Relaxed point defects in In2AlN3 (Cmc21)

Each is one defect in a periodic cell, named by the atoms that it adds and removes. Nearby atoms may have rearranged, and its site needn't be the most stable one. Unless it was free, the lattice is the bulk crystal's, which may come from another functional.

Be in place of one Al atom (Al11BeIn24N36, charge -1), loosely relaxed in r2SCAN:
72
Lattice="10.2064 0 0 0 0 10.8834 5.1032 -8.8105 5.4417" pbc="T T T"
N 5.102 -0.775 0.809
In 3.456 -3.953 2.724
In 6.754 -3.953 2.723
Al 10.207 -3.868 2.708
In 1.638 -0.977 2.723
In 8.574 -0.976 2.724
Al 5.105 -0.927 2.71
N 8.666 -4.81 3.268
N 11.749 -4.809 3.267
N 3.557 -1.86 3.269
N 6.655 -1.86 3.267
N 5.104 -5.102 3.544
N 10.208 -2.165 3.532
Al 10.206 -7.876 5.429
In 8.551 -4.857 5.446
In 11.858 -4.855 5.444
Al 10.205 -1.996 5.428
In 3.443 -1.914 5.446
In 6.758 -1.914 5.445
In 6.72 -7.766 5.495
In 13.691 -7.768 5.493
Al 5.101 -4.956 5.455
N 8.665 -6.943 5.987
N 11.745 -6.942 5.986
N 3.556 -4 5.989
N 6.646 -4.001 5.989
N 1.537 -1.055 5.991
N 8.664 -1.056 5.989
N 5.101 -6.629 6.329
N 10.205 -3.705 6.252
N 5.102 -0.771 6.251
Be 5.106 -6.796 8.149
Al 5.105 -0.946 8.148
In 8.524 -6.899 8.166
In 11.895 -6.898 8.165
In 3.488 -4.012 8.171
In 6.722 -4.011 8.172
Al 10.208 -3.872 8.15
In 1.658 -1.016 8.167
In 8.552 -1.018 8.165
N 6.584 -7.7 8.672
N 13.836 -7.697 8.672
N 8.667 -4.805 8.71
N 11.749 -4.804 8.709
N 3.565 -1.89 8.703
N 6.645 -1.889 8.704
N 10.209 -8.028 8.969
N 5.104 -5.188 8.962
N 10.208 -2.164 8.971
In 6.728 -7.772 10.828
In 13.679 -7.773 10.827
Al 5.102 -4.962 10.846
Al 10.205 -7.873 10.866
In 8.549 -4.857 10.881
In 11.859 -4.856 10.881
Al 10.206 -2.002 10.869
In 3.447 -1.919 10.878
In 6.757 -1.918 10.879
N 8.655 -6.948 11.431
N 11.754 -6.947 11.431
N 3.564 -4.01 11.431
N 6.638 -4.009 11.431
N 1.542 -1.072 11.428
N 8.662 -1.072 11.429
N 5.101 -6.648 11.715
N 10.204 -3.712 11.693
In 8.545 -6.905 13.607
In 11.87 -6.903 13.606
Al 5.104 -6.813 13.605
N 6.644 -7.746 14.182
N 13.771 -7.746 14.18
N 10.208 -8.045 14.412

Be in place of one Al atom (Al11BeIn24N36, charge +1), loosely relaxed in r2SCAN:
72
Lattice="10.2064 0 0 0 0 10.8834 5.1032 -8.8105 5.4417" pbc="T T T"
N 5.086 -0.786 0.802
In 3.495 -4.041 2.669
Al 10.198 -3.909 2.697
In 1.662 -1.323 2.656
In 8.533 -0.987 2.697
Al 5.077 -0.925 2.694
In 6.768 -3.943 2.757
N 11.768 -4.814 3.241
N 8.67 -4.819 3.286
N 3.571 -1.923 3.271
N 6.628 -1.843 3.272
N 10.166 -2.179 3.527
N 5.125 -5.119 3.552
Al 10.168 -7.883 5.432
In 11.865 -4.871 5.423
Al 10.2 -1.99 5.425
In 6.762 -1.91 5.442
In 6.7 -7.765 5.478
In 13.614 -7.796 5.457
Al 5.109 -4.975 5.452
In 8.574 -4.853 5.454
In 3.468 -1.94 5.457
N 1.554 -1.027 5.911
N 8.623 -6.947 6.018
N 11.7 -6.943 5.981
N 3.572 -4.028 6.002
N 6.652 -4.012 5.988
N 8.668 -1.055 5.985
N 10.24 -3.695 6.242
N 5.098 -0.776 6.245
N 5.034 -6.667 6.288
Be 4.887 -6.882 7.985
In 11.801 -6.921 8.149
In 3.483 -4.059 8.144
In 6.827 -3.945 8.148
Al 10.269 -3.844 8.141
In 1.69 -1.02 8.123
Al 5.118 -0.952 8.138
In 8.467 -6.778 8.177
In 8.576 -1.015 8.162
N 13.749 -7.708 8.646
N 11.79 -4.831 8.709
N 8.738 -4.732 8.729
N 3.598 -1.955 8.676
N 6.659 -1.877 8.713
N 6.308 -6.83 8.885
N 10.085 -8.025 8.957
N 10.261 -2.14 8.96
N 5.497 -5.446 9.063
In 13.657 -7.777 10.82
In 3.471 -1.935 10.84
Al 10.166 -7.879 10.863
In 6.696 -7.72 10.896
Al 5.185 -5.014 10.936
In 11.859 -4.882 10.877
In 8.569 -4.841 10.89
Al 10.2 -2.004 10.854
In 6.75 -1.928 10.889
N 3.607 -4.041 11.334
N 11.729 -6.966 11.409
N 8.635 -6.936 11.434
N 1.554 -1.069 11.446
N 8.659 -1.085 11.418
N 6.669 -4.008 11.473
N 10.236 -3.704 11.695
N 5.052 -6.671 11.776
In 8.532 -6.902 13.607
In 11.841 -6.929 13.588
Al 5.085 -6.844 13.641
N 6.643 -7.775 14.183
N 13.738 -7.755 14.181
N 10.172 -8.059 14.415

Be in place of one Al atom (Al11BeIn24N36, charge +3, atomic moments summing to 1.4 μB), loosely relaxed in r2SCAN:
72
Lattice="10.2064 0 0 0 0 10.8834 5.1032 -8.8105 5.4417" pbc="T T T"
N 5.091 -0.784 0.799
In 1.66 -1.394 2.626
In 3.488 -4.039 2.702
Al 10.187 -3.918 2.697
In 8.534 -1.03 2.689
Al 5.096 -0.94 2.681
In 6.763 -3.951 2.771
N 11.759 -4.812 3.235
N 8.661 -4.825 3.275
N 3.578 -1.916 3.256
N 6.633 -1.86 3.265
N 10.166 -2.193 3.531
N 5.117 -5.12 3.562
Al 10.183 -7.894 5.422
In 13.597 -7.823 5.42
In 8.567 -4.856 5.426
In 11.839 -4.886 5.401
Al 10.19 -2.008 5.426
In 3.473 -1.922 5.425
In 6.752 -1.903 5.423
In 6.715 -7.785 5.461
Al 5.095 -4.979 5.462
N 1.549 -1.062 5.935
N 8.624 -6.953 6.015
N 11.708 -6.95 5.985
N 3.552 -4.023 5.987
N 6.642 -4.021 5.981
N 8.661 -1.069 5.98
N 10.224 -3.712 6.25
N 5.095 -0.78 6.243
N 5.031 -6.695 6.277
Be 4.785 -7.018 7.85
In 11.866 -6.932 8.138
In 8.675 -6.775 8.135
In 3.284 -3.87 8.075
In 6.908 -3.85 8.081
Al 10.242 -3.85 8.142
Al 5.111 -0.933 8.132
In 1.647 -1.006 8.161
In 8.567 -0.999 8.151
N 13.788 -7.744 8.659
N 8.717 -4.759 8.742
N 11.754 -4.848 8.72
N 3.57 -1.882 8.697
N 6.644 -1.863 8.725
N 6.194 -6.629 8.894
N 10.157 -8.048 8.964
N 10.228 -2.153 8.958
N 5.639 -5.466 9.134
In 13.66 -7.8 10.837
Al 10.191 -2.008 10.85
Al 10.196 -7.887 10.865
In 11.858 -4.884 10.891
In 8.57 -4.829 10.912
In 3.478 -1.929 10.858
In 6.748 -1.926 10.898
In 6.752 -7.774 11.097
Al 5.16 -4.977 11.052
N 11.748 -6.967 11.401
N 8.658 -6.93 11.417
N 3.591 -4.035 11.357
N 1.548 -1.075 11.431
N 8.655 -1.09 11.417
N 6.668 -4.008 11.473
N 10.234 -3.703 11.696
N 5.07 -6.68 11.764
In 8.562 -6.898 13.626
In 11.846 -6.917 13.576
Al 5.08 -6.833 13.652
N 6.648 -7.754 14.163
N 13.739 -7.75 14.161
N 10.192 -8.049 14.411

Be in place of one Al atom (Al11BeIn24N36, atomic moments summing to 0.8 μB), loosely relaxed in r2SCAN:
72
Lattice="10.2064 0 0 0 0 10.8834 5.1032 -8.8105 5.4417" pbc="T T T"
N 5.105 -0.779 0.809
In 3.46 -3.959 2.72
In 6.759 -3.955 2.722
Al 10.209 -3.87 2.705
In 1.633 -0.99 2.722
In 8.569 -0.985 2.722
Al 5.105 -0.928 2.706
N 8.669 -4.809 3.268
N 11.756 -4.809 3.266
N 3.554 -1.859 3.272
N 6.654 -1.861 3.27
N 5.108 -5.102 3.544
N 10.208 -2.165 3.531
Al 10.209 -7.883 5.428
Al 5.114 -4.955 5.45
In 8.558 -4.854 5.441
In 11.865 -4.86 5.442
Al 10.212 -2.001 5.428
In 3.454 -1.918 5.45
In 6.766 -1.917 5.448
In 6.73 -7.77 5.49
In 13.691 -7.777 5.486
N 8.668 -6.941 5.992
N 11.749 -6.946 5.992
N 3.562 -4.01 5.996
N 6.654 -4.004 5.99
N 1.546 -1.06 5.989
N 8.672 -1.058 5.99
N 5.1 -6.631 6.335
N 10.215 -3.71 6.251
N 5.109 -0.775 6.252
Be 5.064 -6.779 8.121
Al 10.213 -3.872 8.147
Al 5.111 -0.945 8.148
In 8.536 -6.888 8.164
In 11.889 -6.902 8.164
In 3.484 -4.005 8.169
In 6.734 -4.005 8.167
In 1.659 -1.018 8.165
In 8.557 -1.021 8.165
N 6.597 -7.7 8.681
N 13.838 -7.703 8.675
N 8.674 -4.805 8.714
N 11.76 -4.812 8.712
N 3.57 -1.892 8.708
N 6.651 -1.893 8.706
N 10.208 -8.03 8.97
N 5.115 -5.195 8.961
N 10.216 -2.167 8.97
In 6.738 -7.774 10.842
In 13.685 -7.778 10.834
Al 10.211 -7.879 10.87
Al 5.117 -4.966 10.852
In 8.557 -4.857 10.885
In 11.861 -4.861 10.885
Al 10.21 -2.006 10.867
In 3.452 -1.919 10.88
In 6.76 -1.922 10.88
N 11.761 -6.951 11.432
N 8.66 -6.948 11.43
N 3.569 -4.012 11.425
N 6.646 -4.012 11.431
N 1.542 -1.069 11.436
N 8.665 -1.074 11.431
N 5.108 -6.653 11.715
N 10.213 -3.713 11.692
In 8.551 -6.901 13.607
In 11.873 -6.906 13.608
Al 5.105 -6.814 13.605
N 6.651 -7.747 14.185
N 13.775 -7.75 14.182
N 10.21 -8.046 14.413

Be in place of one Al atom (Al11BeIn24N36, charge +2, atomic moments summing to 0.7 μB), loosely relaxed in r2SCAN:
72
Lattice="10.2064 0 0 0 0 10.8834 5.1032 -8.8105 5.4417" pbc="T T T"
N 5.095 -0.782 0.798
In 1.666 -1.36 2.644
In 3.496 -4.04 2.672
Al 10.193 -3.912 2.694
In 8.542 -0.999 2.695
Al 5.092 -0.926 2.685
In 6.769 -3.945 2.763
N 11.768 -4.811 3.233
N 8.667 -4.82 3.279
N 3.582 -1.92 3.259
N 6.638 -1.843 3.265
N 10.168 -2.183 3.529
N 5.12 -5.116 3.557
Al 10.184 -7.884 5.427
In 8.574 -4.853 5.442
In 11.854 -4.876 5.408
Al 10.199 -1.998 5.427
In 3.474 -1.925 5.437
In 6.763 -1.902 5.433
In 6.723 -7.775 5.47
In 13.619 -7.802 5.453
Al 5.109 -4.97 5.456
N 1.555 -1.05 5.928
N 8.635 -6.947 6.012
N 11.715 -6.943 5.988
N 3.565 -4.022 5.993
N 6.651 -4.01 5.974
N 8.669 -1.061 5.985
N 10.235 -3.704 6.241
N 5.1 -0.776 6.242
N 5.055 -6.67 6.3
Be 4.88 -6.938 7.923
In 11.835 -6.92 8.147
In 3.341 -3.908 8.099
In 6.832 -3.924 8.109
Al 10.247 -3.842 8.137
In 1.658 -1 8.137
Al 5.118 -0.933 8.134
In 8.547 -6.781 8.152
In 8.563 -1.016 8.161
N 13.802 -7.701 8.657
N 11.765 -4.835 8.718
N 8.719 -4.741 8.725
N 3.577 -1.888 8.691
N 6.643 -1.884 8.715
N 10.121 -8.03 8.956
N 6.338 -6.782 8.963
N 10.243 -2.144 8.961
N 5.664 -5.546 9.159
In 13.663 -7.787 10.839
Al 10.18 -7.88 10.861
In 11.855 -4.883 10.886
In 8.57 -4.84 10.891
Al 10.198 -2.006 10.853
In 3.48 -1.929 10.853
In 6.753 -1.927 10.889
In 6.711 -7.754 10.968
Al 5.179 -5.027 11
N 3.607 -4.046 11.323
N 11.741 -6.966 11.405
N 8.644 -6.936 11.424
N 1.555 -1.072 11.442
N 8.662 -1.083 11.422
N 6.667 -4.009 11.465
N 10.232 -3.704 11.693
N 5.056 -6.69 11.797
In 8.545 -6.9 13.608
In 11.852 -6.924 13.584
Al 5.083 -6.843 13.658
N 6.648 -7.759 14.186
N 13.74 -7.76 14.188
N 10.188 -8.046 14.413

Si in place of one N atom (Al12In24N35Si, charge -1), loosely relaxed in r2SCAN:
72
Lattice="10.2064 0 0 0 0 10.8834 5.1032 -8.8105 5.4417" pbc="T T T"
N 5.134 -0.762 0.817
In 1.715 -1.279 2.625
In 3.477 -4.027 2.711
In 6.761 -3.951 2.688
Al 10.179 -3.913 2.703
In 8.62 -0.989 2.741
Al 5.143 -0.942 2.714
N 6.7 -1.871 3.247
N 8.641 -4.81 3.271
N 11.743 -4.823 3.254
N 3.664 -1.979 3.264
N 5.133 -5.09 3.534
N 10.196 -2.244 3.554
Al 10.234 -7.88 5.401
In 13.605 -7.808 5.41
Al 5.073 -4.889 5.401
In 8.533 -4.815 5.427
In 11.841 -4.838 5.425
Al 10.226 -1.998 5.443
In 3.425 -1.87 5.419
In 6.761 -1.913 5.414
In 6.72 -7.787 5.596
N 8.699 -6.911 5.87
N 11.733 -6.918 5.985
N 3.531 -3.963 5.964
N 6.624 -3.996 6.003
N 8.671 -1.05 5.955
N 1.54 -1.126 6.136
N 4.974 -6.586 6.173
N 5.121 -0.78 6.243
N 10.191 -3.709 6.255
Al 4.835 -6.637 8.047
In 8.727 -6.828 8.077
In 3.39 -3.86 8.124
Al 10.199 -3.826 8.146
In 8.543 -1.021 8.123
Al 5.129 -0.941 8.134
In 11.817 -6.852 8.154
In 6.746 -3.995 8.179
In 1.645 -1.009 8.289
Si 6.655 -7.799 8.714
N 13.657 -7.701 8.695
N 8.691 -4.754 8.722
N 11.729 -4.761 8.709
N 6.656 -1.888 8.703
N 3.585 -1.825 8.723
N 10.272 -8.057 9.001
N 4.99 -5.004 8.958
N 10.162 -2.148 8.97
Al 10.231 -7.871 10.892
In 13.703 -7.76 10.859
Al 5.083 -4.943 10.864
In 8.55 -4.918 10.884
In 11.852 -4.837 10.877
Al 10.182 -2.03 10.85
In 3.511 -1.929 10.874
In 6.78 -1.924 10.877
In 6.801 -7.805 11.122
N 1.562 -1.151 11.316
N 11.782 -6.929 11.413
N 3.551 -4.006 11.437
N 6.642 -4.018 11.397
N 8.675 -1.066 11.448
N 8.743 -6.941 11.585
N 10.184 -3.724 11.695
N 5.076 -6.606 11.775
In 11.863 -6.898 13.567
In 8.568 -6.912 13.739
Al 5.102 -6.805 13.65
N 13.756 -7.754 14.144
N 6.634 -7.734 14.239
N 10.267 -8.067 14.41

Si in place of one N atom (Al12In24N35Si, charge +1, atomic moments summing to 1.2 μB), relaxed in r2SCAN:
72
Lattice="10.2064 0 0 0 0 10.8834 5.1032 -8.8105 5.4417" pbc="T T T"
N 5.122 -0.761 0.815
In 1.654 -1.349 2.641
In 3.47 -4.025 2.714
In 6.753 -3.942 2.691
Al 10.175 -3.925 2.704
In 8.577 -1.022 2.73
Al 5.117 -0.937 2.703
N 8.632 -4.812 3.264
N 11.743 -4.822 3.258
N 3.615 -1.947 3.261
N 6.663 -1.863 3.262
N 5.128 -5.093 3.531
N 10.156 -2.254 3.557
Al 10.237 -7.883 5.409
In 13.613 -7.821 5.407
Al 5.099 -4.895 5.401
In 8.541 -4.8 5.418
In 11.846 -4.849 5.428
Al 10.209 -2.011 5.442
In 3.45 -1.905 5.428
In 6.757 -1.909 5.428
In 6.752 -7.792 5.478
N 8.688 -6.913 5.888
N 11.748 -6.929 5.997
N 3.547 -3.997 5.979
N 6.636 -3.994 5.999
N 8.671 -1.055 5.968
N 1.548 -1.135 6.094
N 5.046 -6.623 6.179
N 5.106 -0.773 6.243
N 10.203 -3.713 6.258
Al 4.781 -6.583 8.01
In 8.749 -6.746 8.059
In 3.397 -3.863 8.135
Al 10.217 -3.828 8.147
In 8.553 -1.021 8.136
Al 5.129 -0.931 8.137
In 11.828 -6.864 8.16
In 6.76 -3.952 8.165
In 1.657 -1.054 8.274
N 13.714 -7.724 8.701
N 11.746 -4.779 8.71
N 8.691 -4.725 8.729
N 6.658 -1.869 8.705
N 3.591 -1.834 8.735
Si 6.68 -7.815 8.775
N 10.23 -8.04 8.98
N 5.037 -5.023 8.958
N 10.183 -2.148 8.98
Al 10.218 -7.875 10.879
In 13.672 -7.781 10.877
Al 5.091 -4.93 10.864
In 8.548 -4.873 10.886
In 11.852 -4.84 10.88
Al 10.179 -2.02 10.86
In 3.505 -1.927 10.89
In 6.768 -1.918 10.874
In 6.795 -7.824 11.314
N 11.764 -6.934 11.407
N 3.553 -4.008 11.436
N 6.639 -4.009 11.404
N 1.554 -1.109 11.364
N 8.668 -1.068 11.448
N 8.717 -6.928 11.526
N 5.072 -6.615 11.734
N 10.198 -3.714 11.701
In 11.873 -6.898 13.57
Al 5.089 -6.795 13.635
In 8.605 -6.89 13.715
N 13.767 -7.75 14.145
N 6.65 -7.745 14.134
N 10.261 -8.052 14.412

Si in place of one N atom (Al12In24N35Si, charge +3), loosely relaxed in r2SCAN:
72
Lattice="10.2064 0 0 0 0 10.8834 5.1032 -8.8105 5.4417" pbc="T T T"
N 5.048 -0.728 0.862
In 3.405 -3.976 2.739
In 6.698 -3.941 2.698
Al 10.269 -3.853 2.686
In 8.536 -1.079 2.772
Al 5.067 -0.94 2.753
In 1.632 -0.92 2.881
N 8.658 -4.797 3.088
N 11.737 -4.827 3.345
N 3.534 -1.891 3.279
N 6.609 -1.897 3.366
N 5.1 -5.128 3.531
N 10.187 -2.191 3.576
In 6.68 -8.167 5.121
In 8.806 -4.701 5.176
Al 10.106 -7.85 5.446
Al 5.08 -4.961 5.38
In 3.49 -1.966 5.429
In 13.568 -7.852 5.478
In 11.915 -4.852 5.503
Al 10.222 -2.023 5.458
In 6.777 -1.943 5.532
N 8.399 -6.835 5.768
N 11.681 -6.937 6.019
N 1.581 -1.161 5.979
N 8.675 -1.105 6.04
N 6.785 -4.374 6.13
N 3.629 -4.049 6.05
N 5.36 -6.697 6.3
N 10.255 -3.712 6.316
N 5.107 -0.834 6.303
Si 7.076 -6.09 6.661
In 1.694 -1.158 8.093
In 11.788 -6.893 8.184
Al 5 -6.783 8.218
In 3.475 -3.959 8.224
Al 10.233 -3.872 8.229
In 8.597 -1.014 8.217
Al 5.091 -0.944 8.205
In 6.826 -3.912 8.434
N 13.735 -7.772 8.698
In 8.451 -6.872 8.653
N 11.784 -4.821 8.726
N 6.664 -1.83 8.747
N 3.581 -1.896 8.805
N 8.733 -4.734 8.908
N 10.179 -8.054 9.021
N 5.124 -5.126 9.023
N 10.242 -2.146 9.027
In 6.676 -7.897 10.912
Al 10.215 -7.929 10.923
In 13.604 -7.826 10.9
Al 5.084 -4.967 10.917
In 11.867 -4.898 10.889
Al 10.204 -2.042 10.924
In 6.71 -1.861 10.929
In 3.448 -1.98 10.984
In 8.573 -4.805 11.062
N 8.613 -6.983 11.346
N 6.609 -3.975 11.424
N 11.726 -6.976 11.485
N 3.55 -4.055 11.475
N 8.656 -1.092 11.485
N 1.533 -1.143 11.581
N 5.065 -6.69 11.679
N 10.278 -3.723 11.716
In 8.532 -6.925 13.554
Al 5.069 -6.83 13.569
In 11.837 -6.902 13.658
N 6.619 -7.825 13.964
N 13.762 -7.736 14.224
N 10.151 -8.03 14.437

Si in place of one N atom (Al12In24N35Si, atomic moments summing to 0.6 μB), loosely relaxed in r2SCAN:
72
Lattice="10.2064 0 0 0 0 10.8834 5.1032 -8.8105 5.4417" pbc="T T T"
N 5.126 -0.762 0.812
In 1.674 -1.311 2.59
In 3.468 -4.026 2.717
In 6.749 -3.951 2.689
Al 10.176 -3.925 2.697
In 8.595 -1.023 2.737
Al 5.119 -0.941 2.704
N 8.632 -4.812 3.258
N 11.74 -4.833 3.253
N 3.625 -1.961 3.257
N 6.672 -1.868 3.253
N 5.126 -5.091 3.548
N 10.179 -2.256 3.548
Al 10.242 -7.885 5.397
In 13.62 -7.822 5.421
Al 5.092 -4.894 5.413
In 11.844 -4.853 5.423
In 8.537 -4.804 5.41
Al 10.221 -2.007 5.436
In 3.424 -1.887 5.42
In 6.752 -1.912 5.42
In 6.75 -7.803 5.525
N 8.702 -6.909 5.855
N 11.749 -6.932 5.996
N 3.539 -3.986 5.973
N 6.633 -3.995 6.006
N 8.668 -1.057 5.954
N 1.538 -1.128 6.116
N 5.033 -6.614 6.201
N 10.199 -3.717 6.248
N 5.106 -0.78 6.236
In 8.723 -6.782 8.031
Al 4.794 -6.588 8.042
In 3.388 -3.859 8.127
Al 10.207 -3.835 8.138
In 8.546 -1.022 8.125
Al 5.127 -0.938 8.128
In 11.82 -6.866 8.162
In 6.756 -3.97 8.176
In 1.648 -1.032 8.278
N 13.7 -7.722 8.7
N 11.738 -4.777 8.708
N 8.69 -4.747 8.721
N 6.655 -1.878 8.702
N 3.589 -1.832 8.72
Si 6.684 -7.827 8.776
N 10.229 -8.044 8.981
N 5.013 -5.006 8.968
N 10.165 -2.156 8.962
Al 10.177 -2.037 10.84
Al 10.208 -7.874 10.882
In 13.687 -7.772 10.876
Al 5.078 -4.935 10.878
In 8.545 -4.906 10.882
In 11.85 -4.844 10.879
In 3.511 -1.933 10.871
In 6.773 -1.923 10.874
In 6.755 -7.794 11.212
N 1.557 -1.143 11.299
N 11.765 -6.94 11.402
N 3.545 -4.003 11.439
N 6.637 -4.015 11.4
N 8.673 -1.077 11.449
N 8.715 -6.941 11.556
N 10.187 -3.726 11.691
N 5.041 -6.594 11.785
In 11.87 -6.905 13.563
In 8.583 -6.906 13.723
Al 5.087 -6.798 13.657
N 13.758 -7.758 14.16
N 6.637 -7.74 14.187
N 10.265 -8.062 14.404

Si in place of one N atom (Al12In24N35Si, charge +2, atomic moments summing to 0.6 μB), loosely relaxed in r2SCAN:
72
Lattice="10.2064 0 0 0 0 10.8834 5.1032 -8.8105 5.4417" pbc="T T T"
N 5.112 -0.776 0.821
In 6.74 -3.985 2.685
In 3.417 -3.913 2.672
Al 10.229 -3.843 2.697
In 8.482 -1.118 2.707
In 1.551 -0.893 2.721
Al 5.069 -0.933 2.708
N 11.755 -4.816 3.246
N 3.469 -1.805 3.23
N 8.667 -4.729 3.286
N 6.572 -1.918 3.273
N 5.059 -5.063 3.499
N 10.204 -2.138 3.531
In 13.517 -7.897 5.344
Al 10.227 -7.903 5.413
In 6.729 -7.768 5.394
Al 5.076 -4.919 5.375
In 11.869 -4.866 5.413
In 8.572 -4.78 5.432
Al 10.22 -1.99 5.426
In 3.437 -1.897 5.408
In 6.729 -1.946 5.434
N 8.662 -6.924 5.887
N 11.717 -6.93 6.008
N 3.566 -3.995 6.001
N 6.627 -4.049 5.995
N 8.649 -1.108 5.968
N 4.975 -6.682 6.056
N 1.553 -1.092 6.063
N 10.249 -3.699 6.242
N 5.098 -0.793 6.25
Al 4.643 -6.87 7.821
In 8.77 -6.767 8.037
In 6.841 -3.967 8.132
In 3.43 -3.9 8.136
Al 10.285 -3.815 8.133
In 8.563 -1.065 8.131
Al 5.133 -0.952 8.14
In 11.782 -6.892 8.172
In 1.692 -1.071 8.252
N 13.598 -7.84 8.678
N 11.804 -4.802 8.707
N 8.768 -4.719 8.712
N 6.652 -1.921 8.7
N 3.616 -1.889 8.766
N 10.17 -8.047 8.999
N 5.335 -5.482 8.969
N 10.231 -2.142 8.989
Si 6.533 -6.949 9.131
Al 10.221 -7.882 10.906
In 13.662 -7.844 10.862
Al 5.125 -5.01 10.919
In 8.602 -4.891 10.885
In 11.867 -4.859 10.883
In 6.722 -1.972 10.87
Al 10.193 -2.006 10.878
In 3.443 -1.899 10.938
N 11.785 -6.952 11.381
N 6.663 -4.067 11.388
N 3.596 -4.012 11.352
N 8.624 -1.121 11.428
N 1.523 -1.022 11.42
In 6.865 -7.786 11.487
N 8.802 -6.9 11.621
N 10.237 -3.704 11.691
N 5.011 -6.668 11.762
In 11.872 -6.894 13.539
Al 5.036 -6.794 13.646
In 8.682 -6.822 13.768
N 13.74 -7.795 14.119
N 6.676 -7.715 14.051
N 10.284 -8.077 14.427

C in place of one N atom (Al12CIn24N35, charge +1, atomic moments summing to 1.3 μB), loosely relaxed in r2SCAN:
72
Lattice="10.2064 0 0 0 0 10.8834 5.1032 -8.8105 5.4417" pbc="T T T"
N 5.105 -0.766 0.812
In 3.45 -3.973 2.721
In 6.758 -3.954 2.715
Al 10.202 -3.881 2.704
In 1.639 -1.095 2.732
In 8.545 -1.024 2.726
Al 5.108 -0.924 2.705
N 8.661 -4.808 3.261
N 11.749 -4.804 3.272
N 3.569 -1.875 3.275
N 6.639 -1.873 3.274
N 5.106 -5.099 3.53
N 10.187 -2.183 3.54
Al 10.214 -7.875 5.42
In 6.768 -7.782 5.448
In 13.644 -7.806 5.43
Al 5.111 -4.931 5.423
In 11.855 -4.854 5.442
In 8.558 -4.837 5.432
Al 10.197 -2.01 5.434
In 3.465 -1.924 5.449
In 6.754 -1.916 5.445
N 8.678 -6.924 5.965
N 11.753 -6.94 5.988
N 3.562 -4.013 5.994
N 6.647 -4.007 5.993
N 1.546 -1.089 5.998
N 8.664 -1.066 5.991
N 5.091 -6.648 6.248
N 10.211 -3.708 6.258
N 5.103 -0.771 6.254
Al 4.992 -6.765 8.128
In 8.605 -6.847 8.141
Al 5.111 -0.93 8.149
In 11.84 -6.88 8.155
In 6.768 -3.952 8.161
In 3.439 -3.936 8.159
Al 10.219 -3.852 8.153
In 1.656 -1.017 8.182
In 8.556 -1.022 8.162
C 6.697 -7.731 8.67
N 13.729 -7.746 8.719
N 8.683 -4.775 8.718
N 11.756 -4.798 8.714
N 3.568 -1.863 8.722
N 6.648 -1.87 8.712
N 10.217 -8.033 8.975
N 5.1 -5.093 8.977
N 10.215 -2.151 8.98
Al 10.208 -7.878 10.87
In 13.638 -7.793 10.89
Al 5.108 -4.935 10.875
In 8.556 -4.846 10.883
In 11.853 -4.849 10.885
Al 10.196 -2.003 10.875
In 3.463 -1.914 10.893
In 6.753 -1.916 10.883
In 6.757 -7.812 10.964
N 8.66 -6.94 11.432
N 11.74 -6.934 11.438
N 3.559 -4.004 11.434
N 6.646 -4.005 11.428
N 1.541 -1.065 11.446
N 8.661 -1.068 11.441
N 5.099 -6.65 11.69
N 10.207 -3.706 11.697
In 8.56 -6.892 13.623
In 11.859 -6.891 13.606
Al 5.102 -6.808 13.599
N 13.769 -7.743 14.149
N 6.647 -7.741 14.157
N 10.213 -8.037 14.411

C in place of one N atom (Al12CIn24N35, charge +3), loosely relaxed in r2SCAN:
72
Lattice="10.2064 0 0 0 0 10.8834 5.1032 -8.8105 5.4417" pbc="T T T"
N 5.099 -0.816 0.823
In 3.429 -4.016 2.695
Al 10.222 -3.896 2.743
In 1.642 -1.16 2.744
In 8.547 -1.061 2.684
Al 5.136 -1.027 2.706
In 6.702 -3.986 2.786
N 8.655 -4.845 3.243
N 11.742 -4.846 3.275
N 3.58 -1.943 3.268
N 6.67 -1.913 3.27
N 5.065 -5.151 3.513
N 10.184 -2.187 3.541
Al 10.198 -7.925 5.444
In 6.696 -7.842 5.39
In 13.602 -7.846 5.398
Al 5.068 -4.978 5.388
In 11.866 -4.903 5.426
In 3.474 -1.968 5.435
Al 10.19 -2.02 5.426
In 6.77 -1.906 5.418
In 8.557 -4.923 5.458
N 6.633 -4.038 5.93
N 8.613 -7.023 6.024
N 11.725 -6.974 5.996
N 3.556 -4.046 6.019
N 1.554 -1.112 5.965
N 8.664 -1.094 5.996
N 5.07 -6.686 6.229
N 10.206 -3.736 6.245
N 5.101 -0.81 6.26
Al 4.788 -6.697 8.039
In 6.388 -3.818 8.013
In 8.308 -7.566 8.105
In 11.749 -6.932 8.149
Al 10.467 -3.707 8.084
In 1.705 -0.981 8.135
In 3.367 -3.932 8.176
In 8.569 -1.043 8.154
Al 5.101 -0.931 8.154
C 8.075 -5.384 8.645
N 13.705 -7.791 8.711
N 11.75 -4.85 8.728
N 3.574 -1.881 8.729
N 6.649 -1.877 8.719
N 8.949 -4.617 8.818
N 10.175 -8.126 8.98
N 5.035 -5.135 8.975
N 10.278 -2.109 8.97
Al 10.196 -7.92 10.871
In 6.762 -7.848 10.915
In 13.625 -7.828 10.89
Al 5.084 -4.977 10.88
In 11.847 -4.896 10.9
In 6.745 -1.956 10.891
Al 10.208 -2.014 10.869
In 3.446 -1.949 10.901
In 8.528 -4.88 11.314
N 8.65 -6.987 11.443
N 11.723 -6.974 11.421
N 3.545 -4.043 11.415
N 8.653 -1.108 11.406
N 6.612 -4.036 11.454
N 1.538 -1.091 11.465
N 5.108 -6.7 11.649
N 10.228 -3.714 11.717
In 11.849 -6.926 13.595
Al 5.085 -6.844 13.564
In 8.561 -6.959 13.653
N 13.757 -7.775 14.127
N 6.635 -7.744 14.135
N 10.208 -8.06 14.436
